Relaxed structures: Y2PtSi3

In Y2PtSi3, one Pt atom in 4 was replaced by Al or Au. All runs used one cell of 24 atoms, in which the atoms and the lattice relaxed.

Y2PtSi3 (P6/mmm), relaxed in r2SCAN (our DFT code):
{"group": "P6/mmm", "cell": {"a": 8.099, "c": 4.117}, "sites": [["Pt", "2c", "1/3", "2/3", 0], ["Si", "6l", 0.1659, 0.3318, 0], ["Y", "1b", 0, 0, 0.5], ["Y", "3g", 0, 0.5, 0.5]]}

Y2PtSi3 (P6/mmm), relaxed in PBEsol (our DFT code):
{"group": "P6/mmm", "cell": {"a": 8.076, "c": 4.034}, "sites": [["Pt", "2c", "1/3", "2/3", 0], ["Si", "6l", 0.1659, 0.3319, 0], ["Y", "1b", 0, 0, 0.5], ["Y", "3g", 0, 0.5, 0.5]]}

Y2PtSi3 (P6/mmm), relaxed in LDA (VASP):
{"group": "P6/mmm", "cell": {"a": 8.041, "c": 3.997}, "sites": [["Pt", "2c", "1/3", "2/3", 0], ["Si", "6l", 0.1658, 0.3315, 0], ["Y", "1b", 0, 0, 0.5], ["Y", "3g", 0, 0.5, 0.5]]}

Y2PtSi3 (P6/mmm), relaxed in SOGGA (VASP):
{"group": "P6/mmm", "cell": {"a": 8.066, "c": 4.006}, "sites": [["Pt", "2c", "1/3", "2/3", 0], ["Si", "6l", 0.166, 0.3319, 0], ["Y", "1b", 0, 0, 0.5], ["Y", "3g", 0, 0.5, 0.5]]}

Y2PtSi3 (P6/mmm), relaxed in r2SCAN+SOC (our DFT code):
{"group": "P6/mmm", "cell": {"a": 8.094, "c": 4.118}, "sites": [["Pt", "2c", "1/3", "2/3", 0], ["Si", "6l", 0.166, 0.332, 0], ["Y", "1b", 0, 0, 0.5], ["Y", "3g", 0, 0.5, 0.5]]}

Y2PtSi3 (P6/mmm), relaxed in HSE06 (our DFT code):
{"group": "P6/mmm", "cell": {"a": 8.087, "c": 4.103}, "sites": [["Pt", "2c", "1/3", "2/3", 0], ["Si", "6l", 0.1659, 0.3317, 0], ["Y", "1b", 0, 0, 0.5], ["Y", "3g", 0, 0.5, 0.5]]}

Al substituting for Pt in Y2PtSi3 (P6/mmm), 1 in 4, relaxed in r2SCAN (our DFT code):
{"group": "P-6m2", "cell": {"a": 8.119, "c": 8.194}, "sites": [["Al", "1a", 0, 0, 0], ["Pt", "1b", 0, 0, 0.5], ["Pt", "1c", "1/3", "2/3", 0], ["Pt", "1d", "1/3", "2/3", 0.5], ["Si", "3j", 0.0011, 0.5005, 0], ["Si", "3j", 0.3392, 0.1696, 0], ["Si", "3k", 0.3346, 0.1673, 0.5], ["Si", "3k", 0.5006, 0.0011, 0.5], ["Y", "2i", "2/3", "1/3", 0.2486], ["Y", "6n", 0.1672, 0.3345, 0.2502]]}

Al substituting for Pt in Y2PtSi3 (P6/mmm), 1 in 4, relaxed in PBEsol (our DFT code):
{"group": "P-6m2", "cell": {"a": 8.096, "c": 8.021}, "sites": [["Al", "1a", 0, 0, 0], ["Pt", "1b", 0, 0, 0.5], ["Pt", "1c", "1/3", "2/3", 0], ["Pt", "1d", "1/3", "2/3", 0.5], ["Si", "3j", 0.0009, 0.5004, 0], ["Si", "3j", 0.3387, 0.1694, 0], ["Si", "3k", 0.3345, 0.1673, 0.5], ["Si", "3k", 0.5004, 0.0009, 0.5], ["Y", "2i", "2/3", "1/3", 0.2489], ["Y", "6n", 0.1672, 0.3344, 0.2499]]}

Al substituting for Pt in Y2PtSi3 (P6/mmm), 1 in 4, relaxed in LDA (VASP):
{"group": "P-6m2", "cell": {"a": 8.06, "c": 7.946}, "sites": [["Al", "1a", 0, 0, 0], ["Pt", "1b", 0, 0, 0.5], ["Pt", "1c", "1/3", "2/3", 0], ["Pt", "1d", "1/3", "2/3", 0.5], ["Si", "3j", 0.0003, 0.5001, 0], ["Si", "3j", 0.3383, 0.1691, 0], ["Si", "3k", 0.3349, 0.1675, 0.5], ["Si", "3k", 0.5006, 0.0013, 0.5], ["Y", "2i", "2/3", "1/3", 0.2487], ["Y", "6n", 0.1673, 0.3345, 0.2499]]}

Al substituting for Pt in Y2PtSi3 (P6/mmm), 1 in 4, relaxed in SOGGA (VASP):
{"group": "P-6m2", "cell": {"a": 8.088, "c": 7.96}, "sites": [["Al", "1a", 0, 0, 0], ["Pt", "1b", 0, 0, 0.5], ["Pt", "1c", "1/3", "2/3", 0], ["Pt", "1d", "1/3", "2/3", 0.5], ["Si", "3j", 0.0009, 0.5004, 0], ["Si", "3j", 0.3388, 0.1694, 0], ["Si", "3k", 0.3345, 0.1672, 0.5], ["Si", "3k", 0.5004, 0.0008, 0.5], ["Y", "2i", "2/3", "1/3", 0.2489], ["Y", "6n", 0.1672, 0.3344, 0.2499]]}

Al substituting for Pt in Y2PtSi3 (P6/mmm), 1 in 4, relaxed in r2SCAN+SOC (our DFT code):
{"group": "P-6m2", "cell": {"a": 8.114, "c": 8.197}, "sites": [["Al", "1a", 0, 0, 0], ["Pt", "1b", 0, 0, 0.5], ["Pt", "1e", "2/3", "1/3", 0], ["Pt", "1f", "2/3", "1/3", 0.5], ["Si", "3j", 0.1696, 0.3393, 0], ["Si", "3j", 0.5006, 0.0013, 0], ["Si", "3k", 0.001, 0.5005, 0.5], ["Si", "3k", 0.1672, 0.3344, 0.5], ["Y", "2h", "1/3", "2/3", 0.2486], ["Y", "6n", 0.3349, 0.1674, 0.2502]]}

Al substituting for Pt in Y2PtSi3 (P6/mmm), 1 in 4, relaxed in HSE06 (our DFT code):
{"group": "P-6m2", "cell": {"a": 8.106, "c": 8.164}, "sites": [["Al", "1a", 0, 0, 0], ["Pt", "1b", 0, 0, 0.5], ["Pt", "1c", "1/3", "2/3", 0], ["Pt", "1d", "1/3", "2/3", 0.5], ["Si", "3j", 0.0014, 0.5007, 0], ["Si", "3j", 0.3395, 0.1698, 0], ["Si", "3k", 0.3347, 0.1673, 0.5], ["Si", "3k", 0.5006, 0.0011, 0.5], ["Y", "2i", "2/3", "1/3", 0.2486], ["Y", "6n", 0.1674, 0.3347, 0.2505]]}

Au substituting for Pt in Y2PtSi3 (P6/mmm), 1 in 4, relaxed in r2SCAN (our DFT code):
{"group": "P-6m2", "cell": {"a": 8.11, "c": 8.258}, "sites": [["Au", "1a", 0, 0, 0], ["Pt", "1b", 0, 0, 0.5], ["Pt", "1c", "1/3", "2/3", 0], ["Pt", "1d", "1/3", "2/3", 0.5], ["Si", "3j", 0.0006, 0.5003, 0], ["Si", "3j", 0.3414, 0.1707, 0], ["Si", "3k", 0.3343, 0.1671, 0.5], ["Si", "3k", 0.5009, 0.0017, 0.5], ["Y", "2i", "2/3", "1/3", 0.2508], ["Y", "6n", 0.1681, 0.3361, 0.2524]]}

Au substituting for Pt in Y2PtSi3 (P6/mmm), 1 in 4, relaxed in PBEsol (our DFT code):
{"group": "P-6m2", "cell": {"a": 8.089, "c": 8.083}, "sites": [["Au", "1a", 0, 0, 0], ["Pt", "1b", 0, 0, 0.5], ["Pt", "1c", "1/3", "2/3", 0], ["Pt", "1d", "1/3", "2/3", 0.5], ["Si", "3j", 0.0005, 0.5002, 0], ["Si", "3j", 0.3409, 0.1704, 0], ["Si", "3k", 0.3342, 0.1671, 0.5], ["Si", "3k", 0.5008, 0.0017, 0.5], ["Y", "2i", "2/3", "1/3", 0.2506], ["Y", "6n", 0.1681, 0.3361, 0.2522]]}

Au substituting for Pt in Y2PtSi3 (P6/mmm), 1 in 4, relaxed in LDA (VASP):
{"group": "P-6m2", "cell": {"a": 8.052, "c": 8.008}, "sites": [["Au", "1a", 0, 0, 0], ["Pt", "1b", 0, 0, 0.5], ["Pt", "1e", "2/3", "1/3", 0], ["Pt", "1f", "2/3", "1/3", 0.5], ["Si", "3j", 0, 0.5, 0], ["Si", "3j", 0.1704, 0.3409, 0], ["Si", "3k", 0.002, 0.501, 0.5], ["Si", "3k", 0.1673, 0.3346, 0.5], ["Y", "2h", "1/3", "2/3", 0.2505], ["Y", "6n", 0.3361, 0.168, 0.2521]]}

Au substituting for Pt in Y2PtSi3 (P6/mmm), 1 in 4, relaxed in SOGGA (VASP):
{"group": "P-6m2", "cell": {"a": 8.077, "c": 8.025}, "sites": [["Au", "1a", 0, 0, 0], ["Pt", "1b", 0, 0, 0.5], ["Pt", "1c", "1/3", "2/3", 0], ["Pt", "1d", "1/3", "2/3", 0.5], ["Si", "3j", 0.0004, 0.5002, 0], ["Si", "3j", 0.3405, 0.1703, 0], ["Si", "3k", 0.3342, 0.1671, 0.5], ["Si", "3k", 0.5008, 0.0016, 0.5], ["Y", "2i", "2/3", "1/3", 0.2506], ["Y", "6n", 0.168, 0.336, 0.2521]]}

Au substituting for Pt in Y2PtSi3 (P6/mmm), 1 in 4, relaxed in r2SCAN+SOC (our DFT code):
{"group": "P-6m2", "cell": {"a": 8.103, "c": 8.258}, "sites": [["Au", "1a", 0, 0, 0], ["Pt", "1b", 0, 0, 0.5], ["Pt", "1c", "1/3", "2/3", 0], ["Pt", "1d", "1/3", "2/3", 0.5], ["Si", "3j", 0.0007, 0.5003, 0], ["Si", "3j", 0.341, 0.1705, 0], ["Si", "3k", 0.3341, 0.1671, 0.5], ["Si", "3k", 0.5008, 0.0016, 0.5], ["Y", "2i", "2/3", "1/3", 0.2507], ["Y", "6n", 0.1681, 0.3362, 0.2524]]}

Au substituting for Pt in Y2PtSi3 (P6/mmm), 1 in 4, relaxed in HSE06 (our DFT code):
{"group": "P-6m2", "cell": {"a": 8.098, "c": 8.229}, "sites": [["Au", "1a", 0, 0, 0], ["Pt", "1b", 0, 0, 0.5], ["Pt", "1c", "1/3", "2/3", 0], ["Pt", "1d", "1/3", "2/3", 0.5], ["Si", "3j", 0.0006, 0.5003, 0], ["Si", "3j", 0.3417, 0.1709, 0], ["Si", "3k", 0.3344, 0.1672, 0.5], ["Si", "3k", 0.5009, 0.0018, 0.5], ["Y", "2i", "2/3", "1/3", 0.2507], ["Y", "6n", 0.1681, 0.3362, 0.2525]]}
